Relaxed structures from a DFT study of an adlayer of acac on Si-terminated NiSi2(111)

They can include metastable forms and reference structures, such as a clean host or a free molecule. Learned potentials proposed many of the starting structures, and made any amorphous part.

A slab (C40H56Ni48O16Si96), relaxed in rev-vdW-DF2 with the first 72 atoms held:
256
Lattice="13.3188 0 0 -6.6594 11.5344 0 0 0 32.5" pbc="T T F"
Si 2.22 0 6
Si 8.879 0 6
Si -1.11 1.922 6
Si 5.549 1.922 6
Si 2.22 3.845 6
Si 8.879 3.845 6
Si -1.11 5.767 6
Si 5.55 5.767 6
Si -4.44 7.69 6
Si 2.22 7.69 6
Si -1.11 9.612 6
Si 5.55 9.612 6
Ni 4.44 0 6.785
Ni 11.099 0 6.785
Ni 1.11 1.922 6.785
Ni 7.769 1.922 6.785
Ni -2.22 3.845 6.785
Ni 4.44 3.845 6.785
Ni 1.11 5.767 6.785
Ni 7.769 5.767 6.785
Ni -2.22 7.69 6.785
Ni 4.44 7.69 6.785
Ni -5.549 9.612 6.785
Ni 1.11 9.612 6.785
Si 0 0 7.57
Si 6.659 0 7.57
Si 3.33 1.922 7.57
Si 9.989 1.922 7.57
Si 0 3.845 7.57
Si 6.659 3.845 7.57
Si -3.33 5.767 7.57
Si 3.33 5.767 7.57
Si 0 7.69 7.57
Si 6.659 7.69 7.57
Si -3.33 9.612 7.57
Si 3.33 9.612 7.57
Si 4.44 0 9.139
Si 11.099 0 9.139
Si 1.11 1.922 9.139
Si 7.769 1.922 9.139
Si -2.22 3.845 9.139
Si 4.44 3.845 9.139
Si 1.11 5.767 9.139
Si 7.769 5.767 9.139
Si -2.22 7.69 9.139
Si 4.44 7.69 9.139
Si -5.549 9.612 9.139
Si 1.11 9.612 9.139
Ni 0 0 9.924
Ni 6.659 0 9.924
Ni 3.33 1.922 9.924
Ni 9.989 1.922 9.924
Ni 0 3.845 9.924
Ni 6.659 3.845 9.924
Ni -3.33 5.767 9.924
Ni 3.33 5.767 9.924
Ni 0 7.69 9.924
Ni 6.659 7.69 9.924
Ni -3.33 9.612 9.924
Ni 3.33 9.612 9.924
Si 2.22 0 10.709
Si 8.879 0 10.709
Si -1.11 1.922 10.709
Si 5.549 1.922 10.709
Si 2.22 3.845 10.709
Si 8.879 3.845 10.709
Si -1.11 5.767 10.709
Si 5.55 5.767 10.709
Si -4.44 7.69 10.709
Si 2.22 7.69 10.709
Si -1.11 9.612 10.709
Si 5.55 9.612 10.709
Si -0.007 0.01 12.295
Si 6.682 0.004 12.297
Si 3.328 1.943 12.305
Si 10.007 1.94 12.295
Si 0.01 3.864 12.295
Si 6.678 3.877 12.301
Si -3.307 5.782 12.302
Si 3.346 5.782 12.297
Si 0.028 7.687 12.302
Si 6.671 7.71 12.295
Si -3.323 9.609 12.301
Si 3.346 9.603 12.302
Ni 2.206 0 13.008
Ni 8.907 0.006 13.017
Ni -1.102 1.939 13.042
Ni 5.572 1.938 13.012
Ni 2.213 3.871 13.044
Ni 8.898 3.865 13.025
Ni 5.571 5.802 13.048
Ni -1.091 9.61 13.035
Ni 5.556 9.621 13.049
Ni -1.082 5.776 13.051
Ni -4.433 7.692 13.051
Ni 2.24 7.677 13.063
Si 4.435 0.007 13.764
Si 1.117 1.932 13.845
Si 7.798 1.924 13.819
Si 4.446 3.865 13.786
Si 1.145 9.611 13.835
Si 11.113 0.004 13.874
Si -2.207 3.86 13.863
Si 7.782 5.761 13.902
Si -2.209 7.678 13.854
Si 4.451 7.698 13.933
Si 7.768 9.605 13.886
Si 1.118 5.778 13.99
Si 5.585 1.948 15.443
Si -4.46 11.521 15.424
Si 8.932 0.002 15.457
Si -1.082 1.943 15.476
Si 8.896 3.82 15.473
Si 2.227 3.861 15.518
Si -1.076 5.768 15.521
Si 5.565 5.791 15.499
Si 2.254 7.682 15.543
Si 8.887 7.66 15.489
Si -1.086 9.603 15.454
Si 5.555 9.618 15.503
Ni 4.422 0.028 16.002
Ni 4.469 3.86 16.023
Ni 1.136 1.908 16.114
Ni 7.804 1.901 16.08
Ni -2.205 3.844 16.132
Ni -2.196 7.69 16.125
Ni 1.154 9.638 16.094
Ni 11.124 0.027 16.152
Ni 7.778 5.717 16.199
Ni 4.458 7.712 16.247
Ni 7.783 9.579 16.173
Ni 1.127 5.761 16.337
Si -0.08 11.505 16.839
Si 3.417 1.97 16.92
Si -3.228 9.68 16.922
Si 6.641 3.763 17.004
Si 9.974 5.692 17.007
Si 6.635 11.505 16.973
Si 10.06 1.945 17.056
Si -0.022 3.749 17.067
Si 3.446 5.709 17.065
Si 6.651 7.605 17.077
Si 0.086 7.829 17.062
Si 3.358 9.678 17.107
H 2.072 0.359 18.091
H 8.335 0.651 18.081
H -4.568 8.19 18.092
H -1.833 7.158 18.217
O -0.43 3.086 18.639
O 6.294 3.208 18.595
O -0.449 11.327 18.563
O 3.569 2.158 18.701
O 3.932 5.364 18.703
O -2.886 9.778 18.693
O 10.007 5.426 18.801
O 3.116 9.933 18.793
O 6.484 11.309 18.77
O 10.099 1.998 18.879
O 6.72 7.244 18.89
O 0.116 8.284 18.879
H 2.821 7.716 19.021
C 1.931 0.606 19.144
C 8.203 0.727 19.161
H 1.629 6.488 19.219
C -4.6 8.33 19.172
C -1.683 6.952 19.286
H 7.518 5.282 19.429
C 6.996 0.168 19.549
H 1.654 4.306 19.509
H 5.641 9.573 19.464
C 2.776 1.603 19.595
C -3.621 9.2 19.617
C 0.736 0.107 19.651
C 9.216 1.476 19.717
C -2.544 5.97 19.719
C 2.488 6.938 19.722
C 7.613 7.706 19.734
H 8.634 3.981 19.757
H 0.269 5.357 19.811
C -0.619 7.679 19.787
H 4.833 8.046 19.807
C -0.163 3.322 19.918
C 6.604 3.448 19.872
C 3.567 5.949 19.858
C 3.604 9.73 20.032
C 7.685 4.421 20.084
C 4.923 9.09 20.133
C 0.771 4.441 20.151
H 11.914 1.75 20.418
H 5.179 2.081 20.4
H 2.211 7.415 20.661
C 5.922 2.746 20.821
H 1.761 10.246 20.786
C -0.774 2.524 20.851
H 3.194 3.205 20.939
H 5.17 5.063 20.85
C -0.197 11.365 20.892
H 5.434 0.188 21.006
C 2.813 2.176 20.966
C 4.273 5.661 20.99
C -3.321 9.604 21.018
H -0.233 10.27 20.957
H -2.31 4.385 21.112
H 7.758 4.734 21.126
C -2.645 5.434 21.104
C 2.77 9.989 21.078
C -6.226 11.326 21.069
C 9.404 1.749 21.163
H 1.093 4.551 21.186
C 7.386 7.478 21.192
C -0.23 7.79 21.227
H 5.282 9.091 21.163
H -2.238 9.576 21.177
H 7.321 10.259 21.219
H -3.618 10.651 21.18
H 9.722 2.783 21.334
H 6.04 11.481 21.319
H 1.816 2.155 21.417
H 6.505 6.858 21.383
H 0.57 8.517 21.403
H 9.635 5.447 21.456
H 10.199 1.108 21.578
H 3.499 1.616 21.631
H 0.127 6.814 21.59
H 8.267 7.005 21.648
H 7.064 0.191 21.729
H 8.487 1.544 21.723
H 7.24 8.426 21.731
H 1.061 0.353 21.768
H -2.029 6.009 21.802
H -3.816 8.969 21.76
H -1.091 8.053 21.858
C -0.74 2.522 22.302
C 5.977 2.728 22.274
H 1.897 6.052 22.306
C 4.086 6.142 22.354
C 2.901 9.851 22.523
H 7.951 3.498 22.815
H -0.315 4.609 22.821
O 11.999 1.601 22.908
O 5.209 1.953 22.877
H 4.93 10.558 22.888
H 6.604 4.66 23.015
C 2.717 6.344 22.968
H 1.045 3.497 23.081
C -0.052 3.589 23.137
C 6.896 3.601 23.105
O 5.079 6.297 23.083
H 4.684 8.805 23.184
O 1.847 9.796 23.181
H 2.569 7.384 23.295
C 4.223 9.804 23.259
H 2.681 5.721 23.875
H 6.784 3.301 24.154
H -0.352 3.444 24.181
H 4.021 9.998 24.32

A slab (C40H56Ni48O16Si96), relaxed in rev-vdW-DF2 with the first 72 atoms held:
256
Lattice="13.3188 0 0 -6.6594 11.5344 0 0 0 32.5" pbc="T T F"
Si 2.22 0 6
Si 8.879 0 6
Si -1.11 1.922 6
Si 5.549 1.922 6
Si 2.22 3.845 6
Si 8.879 3.845 6
Si -1.11 5.767 6
Si 5.55 5.767 6
Si -4.44 7.69 6
Si 2.22 7.69 6
Si -1.11 9.612 6
Si 5.55 9.612 6
Ni 4.44 0 6.785
Ni 11.099 0 6.785
Ni 1.11 1.922 6.785
Ni 7.769 1.922 6.785
Ni -2.22 3.845 6.785
Ni 4.44 3.845 6.785
Ni 1.11 5.767 6.785
Ni 7.769 5.767 6.785
Ni -2.22 7.69 6.785
Ni 4.44 7.69 6.785
Ni -5.549 9.612 6.785
Ni 1.11 9.612 6.785
Si 0 0 7.57
Si 6.659 0 7.57
Si 3.33 1.922 7.57
Si 9.989 1.922 7.57
Si 0 3.845 7.57
Si 6.659 3.845 7.57
Si -3.33 5.767 7.57
Si 3.33 5.767 7.57
Si 0 7.69 7.57
Si 6.659 7.69 7.57
Si -3.33 9.612 7.57
Si 3.33 9.612 7.57
Si 4.44 0 9.139
Si 11.099 0 9.139
Si 1.11 1.922 9.139
Si 7.769 1.922 9.139
Si -2.22 3.845 9.139
Si 4.44 3.845 9.139
Si 1.11 5.767 9.139
Si 7.769 5.767 9.139
Si -2.22 7.69 9.139
Si 4.44 7.69 9.139
Si -5.549 9.612 9.139
Si 1.11 9.612 9.139
Ni 0 0 9.924
Ni 6.659 0 9.924
Ni 3.33 1.922 9.924
Ni 9.989 1.922 9.924
Ni 0 3.845 9.924
Ni 6.659 3.845 9.924
Ni -3.33 5.767 9.924
Ni 3.33 5.767 9.924
Ni 0 7.69 9.924
Ni 6.659 7.69 9.924
Ni -3.33 9.612 9.924
Ni 3.33 9.612 9.924
Si 2.22 0 10.709
Si 8.879 0 10.709
Si -1.11 1.922 10.709
Si 5.549 1.922 10.709
Si 2.22 3.845 10.709
Si 8.879 3.845 10.709
Si -1.11 5.767 10.709
Si 5.55 5.767 10.709
Si -4.44 7.69 10.709
Si 2.22 7.69 10.709
Si -1.11 9.612 10.709
Si 5.55 9.612 10.709
Si 0.001 0.005 12.289
Si 6.657 0.005 12.296
Si 3.325 1.933 12.292
Si 9.996 1.934 12.299
Si -0.002 3.845 12.296
Si 6.665 3.862 12.298
Si -3.325 5.78 12.306
Si 3.336 5.769 12.302
Si 0.014 7.691 12.302
Si 6.654 7.696 12.299
Si -3.345 9.608 12.294
Si 3.348 9.614 12.307
Ni 8.882 0.01 13.015
Ni 5.554 1.934 13.033
Ni 12.208 1.915 13.042
Ni 2.203 3.849 13.041
Ni 8.881 3.858 13.024
Ni -1.09 5.773 13.04
Ni 2.237 7.683 13.043
Ni 8.858 7.693 13.05
Ni -1.125 9.605 13.029
Ni 5.567 9.623 13.043
Ni -4.451 11.532 13.025
Ni 5.553 5.774 13.053
Si 4.426 0.001 13.803
Si 7.773 1.926 13.847
Si -2.217 3.843 13.831
Si 4.428 3.849 13.836
Si 1.114 9.611 13.782
Si 1.102 1.914 13.854
Si 1.12 5.768 13.924
Si 7.763 5.753 13.904
Si -2.237 7.67 13.852
Si 4.457 7.697 13.889
Si 7.767 9.613 13.925
Si 4.435 11.524 13.875
Si -4.449 11.525 15.44
Si 5.558 1.944 15.46
Si 12.213 1.886 15.503
Si 2.205 3.836 15.478
Si 8.896 3.817 15.479
Si -1.082 5.755 15.488
Si 5.54 5.764 15.525
Si 2.249 7.695 15.511
Si 8.846 7.662 15.483
Si -1.142 9.582 15.455
Si 5.574 9.629 15.516
Si 2.221 11.525 15.458
Ni 1.078 9.613 16.018
Ni 4.429 0.003 16.061
Ni 1.107 1.889 16.132
Ni 7.792 1.911 16.114
Ni -2.186 3.825 16.083
Ni 4.409 3.85 16.097
Ni -2.246 7.648 16.121
Ni 4.414 11.518 16.149
Ni 7.753 5.707 16.198
Ni 1.143 5.779 16.229
Ni 4.469 7.713 16.17
Ni -5.527 9.608 16.23
Si 3.332 1.903 16.896
Si -0.066 11.491 16.893
Si 13.304 0.006 17.049
Si 10.067 1.956 17.048
Si 0.021 3.805 16.98
Si 6.612 3.754 17.035
Si 9.965 5.646 16.996
Si 0.018 7.766 16.972
Si -3.235 9.64 16.968
Si 3.273 9.602 17
Si 3.398 5.777 17.068
Si 6.654 7.63 17.069
H 8.555 0.448 18.121
H -4.356 7.878 18.087
H -1.27 6.143 18.155
O 6.159 3.233 18.592
O -0.286 3.63 18.636
O 2.695 9.561 18.622
O -0.354 11.34 18.641
O 12.852 0.133 18.711
O 3.919 5.742 18.716
O 0.013 8.108 18.734
O -2.802 9.682 18.741
O 9.911 5.267 18.79
O 10.195 2.065 18.872
O 6.67 7.41 18.875
C 8.339 0.727 19.149
H 2.24 4.049 19.077
H 1.469 6.01 19.106
C -4.485 8.164 19.13
H 2.063 0.212 19.211
C -1.459 6.4 19.198
H 5.231 9.811 19.272
H 1.995 2.37 19.45
H 4.734 8.138 19.478
C 7.083 0.313 19.574
H 7.284 5.375 19.584
C -0.697 7.465 19.641
C -3.53 9.051 19.622
C 9.305 1.547 19.699
C -2.606 5.779 19.687
C 7.615 7.838 19.687
C 1.784 3.383 19.819
C 0.314 3.559 19.839
C 0.083 0.22 19.93
C 6.207 3.6 19.892
H 8.292 4.003 19.941
C 3.43 6.039 19.937
C 4.638 9.14 19.908
C 3.22 9.505 19.859
C 1.984 6.343 20.016
C 1.433 0.258 20.106
H 1.872 7.432 20.079
H 4.393 2.626 20.225
C 7.348 4.484 20.225
H -1.608 3.51 20.508
H 1.308 9.772 20.525
H 11.383 0.087 20.584
H 5.364 5.95 20.635
C 5.21 3.168 20.704
H 2.276 3.501 20.791
C 6.503 0.366 20.935
H 5.414 0.465 20.878
C -0.582 3.567 20.874
H 1.511 5.883 20.89
H 5.025 9.123 20.925
C 2.33 9.678 20.882
C 12.371 0.275 21.014
C 4.338 6.116 20.951
C -0.576 7.989 21.026
H -0.724 9.073 21.043
C -3.031 5.639 21.109
C 7.29 7.996 21.131
C -3.31 9.364 21.057
O 3.388 0.788 21.212
C 9.416 1.862 21.151
H -2.521 10.107 21.182
C 2.179 0.549 21.321
H 9.967 4.608 21.301
H 7.371 4.79 21.275
H 9.419 6.282 21.311
H 7.085 9.059 21.347
H 10.352 2.361 21.42
H 6.423 7.412 21.447
H 0.441 7.826 21.401
H 6.915 1.195 21.517
H 12.349 1.256 21.499
H 8.586 2.512 21.464
H -4.232 9.773 21.485
H 0.099 10.988 21.505
H -3.088 8.454 21.628
H 9.323 0.939 21.742
H -1.264 7.512 21.726
H -2.225 5.862 21.812
H 8.132 7.706 21.768
H 5.91 11.063 21.792
C 5.027 3.368 22.142
C -0.512 3.533 22.322
C 2.417 9.746 22.332
C 4.229 6.465 22.354
O 3.882 3.342 22.614
H 1.666 3.699 22.623
H 2.08 6.915 22.551
C 1.57 0.54 22.708
H 0.727 1.235 22.806
H 7.128 3.112 22.764
H 4.484 9.14 22.801
O -1.555 3.245 22.942
O 5.288 6.649 22.99
O 1.345 9.796 22.964
H 4.11 10.869 23.02
H -5.476 11.074 22.968
C 6.185 3.56 23.102
C 0.709 3.925 23.104
C 2.94 6.557 23.126
C 3.708 9.848 23.116
H 6.34 4.638 23.268
H 0.651 5.015 23.26
H 2.355 0.823 23.42
H 2.725 5.542 23.49
H 3.094 7.2 23.999
H 5.898 3.12 24.066
H 0.671 3.456 24.096
H 3.477 9.677 24.174
